Relaxed structures from a DFT study of Al(CH3CH(CH2)CH3)2Cl adsorbed on Al-terminated γ-TiAl(110)

They can include metastable forms and reference structures, such as a clean host or a free molecule. Learned potentials proposed many of the starting structures, and made any amorphous part.

A slab (Al65C8ClH18Ti48), relaxed in rev-vdW-DF2 with the first 64 atoms held:
140
Lattice="13.8647 0 0 -4.3372 13.1689 0 0 0 27.5" pbc="T T F"
Al 5.795 0.823 6
Al 12.727 0.823 6
Al 3.519 2.469 6
Al 10.452 2.469 6
Al 1.244 4.115 6
Al 8.177 4.115 6
Al -1.031 5.761 6
Al 5.901 5.761 6
Al 3.626 7.407 6
Al 10.559 7.407 6
Al 1.351 9.054 6
Al 8.283 9.054 6
Al -0.924 10.7 6
Al 6.008 10.7 6
Al -3.2 12.346 6
Al 3.733 12.346 6
Ti 3.466 0 7.404
Ti 10.399 0 7.404
Ti 1.191 1.646 7.404
Ti 8.123 1.646 7.404
Ti -1.084 3.292 7.404
Ti 5.848 3.292 7.404
Ti 3.573 4.938 7.404
Ti 10.505 4.938 7.404
Ti 1.298 6.584 7.404
Ti 8.23 6.584 7.404
Ti -0.978 8.23 7.404
Ti 5.955 8.23 7.404
Ti -3.253 9.877 7.404
Ti 3.679 9.877 7.404
Ti 1.404 11.523 7.404
Ti 8.337 11.523 7.404
Al 5.795 0.823 8.808
Al 12.727 0.823 8.808
Al 3.519 2.469 8.808
Al 10.452 2.469 8.808
Al 1.244 4.115 8.808
Al 8.177 4.115 8.808
Al -1.031 5.761 8.808
Al 5.901 5.761 8.808
Al 3.626 7.407 8.808
Al 10.559 7.407 8.808
Al 1.351 9.054 8.808
Al 8.283 9.054 8.808
Al -0.924 10.7 8.808
Al 6.008 10.7 8.808
Al -3.2 12.346 8.808
Al 3.733 12.346 8.808
Ti 3.466 0 10.212
Ti 10.399 0 10.212
Ti 1.191 1.646 10.212
Ti 8.123 1.646 10.212
Ti -1.084 3.292 10.212
Ti 5.848 3.292 10.212
Ti 3.573 4.938 10.212
Ti 10.505 4.938 10.212
Ti 1.298 6.584 10.212
Ti 8.23 6.584 10.212
Ti -0.978 8.23 10.212
Ti 5.955 8.23 10.212
Ti -3.253 9.877 10.212
Ti 3.679 9.877 10.212
Ti 1.404 11.523 10.212
Ti 8.337 11.523 10.212
Al 5.797 0.828 11.633
Al 12.733 0.825 11.633
Al 3.536 2.473 11.638
Al 10.457 2.469 11.623
Al 1.248 4.12 11.616
Al 8.17 4.111 11.625
Al 5.901 5.745 11.639
Al -1.032 5.768 11.623
Al 3.626 7.4 11.623
Al 10.553 7.415 11.628
Al 1.347 9.053 11.627
Al 8.275 9.055 11.638
Al -0.929 10.703 11.63
Al 6.009 10.692 11.637
Al 3.733 12.339 11.631
Al -3.2 12.353 11.636
Ti 8.131 1.635 13.033
Ti -1.075 3.304 13.032
Ti 3.586 4.929 13.049
Ti 10.513 4.954 13.035
Ti 1.296 6.582 13.029
Ti 8.217 6.589 13.048
Ti -0.989 8.238 13.044
Ti 3.676 9.864 13.044
Ti 1.397 11.513 13.046
Ti 6.067 13.165 13.05
Ti 3.467 0.009 13.054
Ti 1.222 1.677 13.06
Ti 5.853 3.289 13.135
Ti 5.935 8.189 13.074
Ti 10.6 9.888 13.059
Ti 8.34 11.529 13.065
Al 10.471 2.479 14.337
Al 1.23 4.137 14.336
Al 8.225 4.126 14.313
Al 3.602 7.399 14.35
Al 5.799 0.798 14.35
Al 12.739 0.839 14.363
Al -1.033 5.771 14.354
Al 10.547 7.412 14.366
Al 1.343 9.047 14.358
Al 8.266 9.045 14.378
Al -0.929 10.706 14.368
Al 6.004 10.686 14.368
Al 3.732 12.332 14.356
Al -3.191 12.37 14.378
Al 3.488 2.439 14.52
Al 5.899 5.772 14.544
Al 5.792 3.554 16.018
H 8.421 1.752 16.314
H 6.296 6.535 16.463
Cl 3.559 2.971 16.808
C 6.083 5.511 16.859
H 3.311 5.934 16.941
H 6.041 1.382 17.24
H 8.889 4.027 17.214
H 7.092 5.212 17.204
H 4.122 7.484 17.323
C 8.118 1.973 17.36
C 6.626 2.318 17.36
C 3.884 6.476 17.709
H 3.489 13.021 17.797
H 10.052 2.861 17.871
C 8.984 3.134 17.855
H 9.476 0.439 18.138
C 5.167 5.735 18.085
C 8.407 0.709 18.177
H 6.331 2.699 18.36
H 4.878 4.752 18.5
H 3.231 6.606 18.586
H 6.238 7.487 18.817
H 8.696 3.426 18.879
H 8.13 0.854 19.235
C 5.928 6.492 19.179
H 6.835 5.948 19.484
H 5.3 6.637 20.072

A slab (Al65C8ClH18Ti48), relaxed in rev-vdW-DF2 with the first 64 atoms held:
140
Lattice="13.8647 0 0 -4.3372 13.1689 0 0 0 27.5" pbc="T T F"
Al 5.795 0.823 6
Al 12.727 0.823 6
Al 3.519 2.469 6
Al 10.452 2.469 6
Al 1.244 4.115 6
Al 8.177 4.115 6
Al -1.031 5.761 6
Al 5.901 5.761 6
Al 3.626 7.407 6
Al 10.559 7.407 6
Al 1.351 9.054 6
Al 8.283 9.054 6
Al -0.924 10.7 6
Al 6.008 10.7 6
Al -3.2 12.346 6
Al 3.733 12.346 6
Ti 3.466 0 7.404
Ti 10.399 0 7.404
Ti 1.191 1.646 7.404
Ti 8.123 1.646 7.404
Ti -1.084 3.292 7.404
Ti 5.848 3.292 7.404
Ti 3.573 4.938 7.404
Ti 10.505 4.938 7.404
Ti 1.298 6.584 7.404
Ti 8.23 6.584 7.404
Ti -0.978 8.23 7.404
Ti 5.955 8.23 7.404
Ti -3.253 9.877 7.404
Ti 3.679 9.877 7.404
Ti 1.404 11.523 7.404
Ti 8.337 11.523 7.404
Al 5.795 0.823 8.808
Al 12.727 0.823 8.808
Al 3.519 2.469 8.808
Al 10.452 2.469 8.808
Al 1.244 4.115 8.808
Al 8.177 4.115 8.808
Al -1.031 5.761 8.808
Al 5.901 5.761 8.808
Al 3.626 7.407 8.808
Al 10.559 7.407 8.808
Al 1.351 9.054 8.808
Al 8.283 9.054 8.808
Al -0.924 10.7 8.808
Al 6.008 10.7 8.808
Al -3.2 12.346 8.808
Al 3.733 12.346 8.808
Ti 3.466 0 10.212
Ti 10.399 0 10.212
Ti 1.191 1.646 10.212
Ti 8.123 1.646 10.212
Ti -1.084 3.292 10.212
Ti 5.848 3.292 10.212
Ti 3.573 4.938 10.212
Ti 10.505 4.938 10.212
Ti 1.298 6.584 10.212
Ti 8.23 6.584 10.212
Ti -0.978 8.23 10.212
Ti 5.955 8.23 10.212
Ti -3.253 9.877 10.212
Ti 3.679 9.877 10.212
Ti 1.404 11.523 10.212
Ti 8.337 11.523 10.212
Al 5.8 0.816 11.628
Al 12.728 0.832 11.626
Al 3.521 2.463 11.623
Al 10.453 2.485 11.64
Al 1.241 4.11 11.616
Al 8.184 4.119 11.626
Al -1.047 5.757 11.637
Al 5.897 5.762 11.623
Al 3.621 7.406 11.632
Al 10.556 7.402 11.633
Al 1.351 9.047 11.635
Al 8.283 9.059 11.63
Al -0.92 10.698 11.63
Al 6.006 10.706 11.636
Al -3.196 12.347 11.628
Al 3.741 12.344 11.637
Ti 1.194 1.65 13.032
Ti 8.134 1.64 13.046
Ti 5.844 3.279 13.035
Ti 3.566 4.927 13.032
Ti 8.224 6.593 13.032
Ti 5.949 8.233 13.049
Ti -3.247 9.886 13.046
Ti 8.338 11.533 13.041
Ti -0.861 13.162 13.045
Ti 10.418 0.039 13.071
Ti 12.768 3.302 13.054
Ti 10.503 4.94 13.137
Ti 1.268 6.555 13.058
Ti -0.979 8.224 13.052
Ti 3.675 9.869 13.064
Ti 1.415 11.512 13.059
Al 1.261 4.096 14.336
Al 8.135 4.104 14.319
Al 5.884 5.751 14.336
Al 10.553 7.431 14.35
Al 5.807 0.819 14.366
Al 12.755 0.832 14.35
Al 3.525 2.46 14.354
Al 3.614 7.392 14.363
Al 1.342 9.029 14.377
Al 8.283 9.065 14.358
Al -0.921 10.694 14.368
Al 6.011 10.712 14.366
Al -3.193 12.351 14.358
Al 3.751 12.354 14.378
Al 10.448 2.454 14.549
Al -0.997 5.798 14.51
Al 10.597 4.661 16.026
H 7.895 6.363 16.334
H 9.845 1.79 16.443
C 10.441 2.651 16.833
Cl -1.05 5.274 16.799
H 11.418 0.038 16.867
H 12.571 2.274 17.083
H 7.619 4.029 17.178
H 10.248 6.869 17.191
C 9.732 5.898 17.347
C 8.22 6.136 17.372
H 9.685 3.077 17.523
C 11.633 2.081 17.642
C 11.498 0.566 17.832
C 7.452 4.898 17.839
H 6.365 5.081 17.86
H 8.362 8.258 17.864
C 7.848 7.353 18.225
H 6.763 7.546 18.199
H 10.071 5.562 18.349
H 12.366 0.153 18.371
H 10.592 0.332 18.416
H 11.853 3.856 18.921
H 7.764 4.605 18.856
C 11.753 2.765 19.008
H 8.142 7.2 19.276
H 12.632 2.391 19.555
H 10.859 2.552 19.617

A slab (Al65C8ClH18Ti48), relaxed in rev-vdW-DF2 with the first 64 atoms held:
140
Lattice="13.8647 0 0 -4.3372 13.1689 0 0 0 27.5" pbc="T T F"
Al 5.795 0.823 6
Al 12.727 0.823 6
Al 3.519 2.469 6
Al 10.452 2.469 6
Al 1.244 4.115 6
Al 8.177 4.115 6
Al -1.031 5.761 6
Al 5.901 5.761 6
Al 3.626 7.407 6
Al 10.559 7.407 6
Al 1.351 9.054 6
Al 8.283 9.054 6
Al -0.924 10.7 6
Al 6.008 10.7 6
Al -3.2 12.346 6
Al 3.733 12.346 6
Ti 3.466 0 7.404
Ti 10.399 0 7.404
Ti 1.191 1.646 7.404
Ti 8.123 1.646 7.404
Ti -1.084 3.292 7.404
Ti 5.848 3.292 7.404
Ti 3.573 4.938 7.404
Ti 10.505 4.938 7.404
Ti 1.298 6.584 7.404
Ti 8.23 6.584 7.404
Ti -0.978 8.23 7.404
Ti 5.955 8.23 7.404
Ti -3.253 9.877 7.404
Ti 3.679 9.877 7.404
Ti 1.404 11.523 7.404
Ti 8.337 11.523 7.404
Al 5.795 0.823 8.808
Al 12.727 0.823 8.808
Al 3.519 2.469 8.808
Al 10.452 2.469 8.808
Al 1.244 4.115 8.808
Al 8.177 4.115 8.808
Al -1.031 5.761 8.808
Al 5.901 5.761 8.808
Al 3.626 7.407 8.808
Al 10.559 7.407 8.808
Al 1.351 9.054 8.808
Al 8.283 9.054 8.808
Al -0.924 10.7 8.808
Al 6.008 10.7 8.808
Al -3.2 12.346 8.808
Al 3.733 12.346 8.808
Ti 3.466 0 10.212
Ti 10.399 0 10.212
Ti 1.191 1.646 10.212
Ti 8.123 1.646 10.212
Ti -1.084 3.292 10.212
Ti 5.848 3.292 10.212
Ti 3.573 4.938 10.212
Ti 10.505 4.938 10.212
Ti 1.298 6.584 10.212
Ti 8.23 6.584 10.212
Ti -0.978 8.23 10.212
Ti 5.955 8.23 10.212
Ti -3.253 9.877 10.212
Ti 3.679 9.877 10.212
Ti 1.404 11.523 10.212
Ti 8.337 11.523 10.212
Al 5.784 0.819 11.622
Al 12.724 0.822 11.632
Al 3.506 2.472 11.633
Al 10.449 2.467 11.627
Al 1.245 4.117 11.636
Al 8.176 4.121 11.631
Al -1.031 5.764 11.633
Al 5.918 5.764 11.647
Al 3.639 7.407 11.626
Al 10.56 7.406 11.627
Al 1.36 9.057 11.621
Al -0.92 10.71 11.62
Al 6.008 10.691 11.614
Al 3.73 12.338 11.62
Al -3.206 12.354 11.627
Al 8.291 9.038 11.655
Ti 8.101 1.616 13.032
Ti 5.814 3.271 13.036
Ti 1.308 6.595 13.036
Ti -0.949 8.263 13.033
Ti -3.234 9.902 13.027
Ti 3.694 9.864 13.031
Ti 1.404 11.526 13.035
Ti 8.328 11.494 13.045
Ti 6.054 13.155 13.03
Ti 3.45 0.008 13.051
Ti 1.173 1.645 13.067
Ti 12.771 3.299 13.054
Ti 10.498 4.938 13.051
Ti 3.597 4.958 13.069
Ti 8.252 6.583 13.133
Ti 5.986 8.219 13.071
Al 10.432 2.444 14.344
Al 8.148 4.029 14.32
Al 10.632 7.453 14.318
Al 5.988 10.705 14.325
Al 5.781 0.816 14.365
Al 12.709 0.809 14.363
Al 3.51 2.481 14.379
Al 1.243 4.129 14.367
Al -1.021 5.784 14.354
Al 3.628 7.422 14.353
Al 1.363 9.064 14.355
Al -0.919 10.714 14.36
Al -3.223 12.33 14.374
Al 3.727 12.336 14.352
Al 5.863 5.711 14.526
Al 8.357 9.118 14.733
Al 8.374 6.418 15.802
H 10.693 4.576 16.502
H 8.992 11.383 16.602
C 8.109 9.414 16.749
H -3.006 9.697 16.737
Cl 6.235 6.013 16.849
H 7.029 9.646 16.841
H 8.47 3.687 17.283
H 10.372 7.028 17.26
C 8.943 10.561 17.348
C 9.608 6.233 17.362
H 8.253 8.52 17.385
C 10.308 4.871 17.501
C 10.375 10.108 17.639
H 9.824 2.803 18.026
C 9.333 3.787 17.964
H -2.871 10.943 18.006
H -1.619 5.696 18.078
H 9.055 6.467 18.292
C 11.518 4.952 18.437
H 10.379 9.321 18.412
H 7.28 11.52 18.391
H 12.033 3.981 18.511
C 8.288 11.134 18.609
H 8.93 4.029 18.961
H 8.887 11.957 19.032
H 8.19 10.355 19.383
H 11.206 5.251 19.451

A slab (Al65C8ClH18Ti48), relaxed in rev-vdW-DF2 with the first 64 atoms held:
140
Lattice="13.8647 0 0 -4.3372 13.1689 0 0 0 27.5" pbc="T T F"
Al 5.795 0.823 6
Al 12.727 0.823 6
Al 3.519 2.469 6
Al 10.452 2.469 6
Al 1.244 4.115 6
Al 8.177 4.115 6
Al -1.031 5.761 6
Al 5.901 5.761 6
Al 3.626 7.407 6
Al 10.559 7.407 6
Al 1.351 9.054 6
Al 8.283 9.054 6
Al -0.924 10.7 6
Al 6.008 10.7 6
Al -3.2 12.346 6
Al 3.733 12.346 6
Ti 3.466 0 7.404
Ti 10.399 0 7.404
Ti 1.191 1.646 7.404
Ti 8.123 1.646 7.404
Ti -1.084 3.292 7.404
Ti 5.848 3.292 7.404
Ti 3.573 4.938 7.404
Ti 10.505 4.938 7.404
Ti 1.298 6.584 7.404
Ti 8.23 6.584 7.404
Ti -0.978 8.23 7.404
Ti 5.955 8.23 7.404
Ti -3.253 9.877 7.404
Ti 3.679 9.877 7.404
Ti 1.404 11.523 7.404
Ti 8.337 11.523 7.404
Al 5.795 0.823 8.808
Al 12.727 0.823 8.808
Al 3.519 2.469 8.808
Al 10.452 2.469 8.808
Al 1.244 4.115 8.808
Al 8.177 4.115 8.808
Al -1.031 5.761 8.808
Al 5.901 5.761 8.808
Al 3.626 7.407 8.808
Al 10.559 7.407 8.808
Al 1.351 9.054 8.808
Al 8.283 9.054 8.808
Al -0.924 10.7 8.808
Al 6.008 10.7 8.808
Al -3.2 12.346 8.808
Al 3.733 12.346 8.808
Ti 3.466 0 10.212
Ti 10.399 0 10.212
Ti 1.191 1.646 10.212
Ti 8.123 1.646 10.212
Ti -1.084 3.292 10.212
Ti 5.848 3.292 10.212
Ti 3.573 4.938 10.212
Ti 10.505 4.938 10.212
Ti 1.298 6.584 10.212
Ti 8.23 6.584 10.212
Ti -0.978 8.23 10.212
Ti 5.955 8.23 10.212
Ti -3.253 9.877 10.212
Ti 3.679 9.877 10.212
Ti 1.404 11.523 10.212
Ti 8.337 11.523 10.212
Al 5.797 0.827 11.633
Al 12.732 0.825 11.633
Al 3.536 2.473 11.637
Al 10.456 2.469 11.623
Al 1.247 4.12 11.615
Al 8.169 4.111 11.625
Al 5.901 5.745 11.64
Al -1.033 5.768 11.623
Al 3.626 7.4 11.623
Al 10.552 7.415 11.629
Al 1.347 9.053 11.627
Al 8.275 9.055 11.639
Al -0.929 10.702 11.63
Al 6.009 10.692 11.638
Al 3.734 12.34 11.631
Al -3.2 12.353 11.636
Ti 8.13 1.636 13.033
Ti -1.076 3.304 13.031
Ti 3.584 4.928 13.049
Ti 10.511 4.954 13.035
Ti 1.295 6.582 13.029
Ti 8.215 6.589 13.05
Ti -0.989 8.238 13.044
Ti 3.677 9.863 13.044
Ti 1.398 11.512 13.046
Ti 6.066 13.166 13.05
Ti 3.467 0.008 13.052
Ti 1.22 1.677 13.058
Ti 5.85 3.287 13.135
Ti 5.934 8.188 13.075
Ti 10.601 9.889 13.059
Ti 8.341 11.53 13.065
Al 5.799 0.797 14.349
Al 10.47 2.48 14.336
Al 1.229 4.136 14.335
Al 8.221 4.126 14.315
Al 3.6 7.399 14.349
Al 12.739 0.84 14.363
Al -1.034 5.771 14.354
Al 10.546 7.413 14.366
Al 1.342 9.046 14.358
Al 8.266 9.046 14.379
Al -0.929 10.706 14.368
Al 6.004 10.687 14.368
Al 3.732 12.332 14.356
Al -3.19 12.372 14.378
Al 3.485 2.436 14.517
Al 5.896 5.77 14.543
Al 5.78 3.552 16.022
H 8.419 1.761 16.303
H 6.242 6.531 16.475
Cl 3.551 2.938 16.809
C 6.047 5.504 16.872
H 3.268 5.869 16.919
H 6.048 1.374 17.235
H 8.871 4.044 17.196
H 7.058 5.224 17.228
H 4.037 7.437 17.314
C 8.121 1.982 17.35
C 6.625 2.314 17.356
C 3.819 6.422 17.696
H 10.049 2.889 17.847
C 8.978 3.152 17.837
H 3.508 13.03 17.791
H 9.494 0.457 18.118
C 5.114 5.712 18.088
C 8.424 0.721 18.166
H 6.332 2.689 18.359
H 4.845 4.725 18.504
H 3.151 6.536 18.564
H 6.137 7.491 18.823
H 8.693 3.444 18.863
H 8.155 0.865 19.226
C 5.846 6.492 19.187
H 6.761 5.969 19.505
H 5.205 6.627 20.072
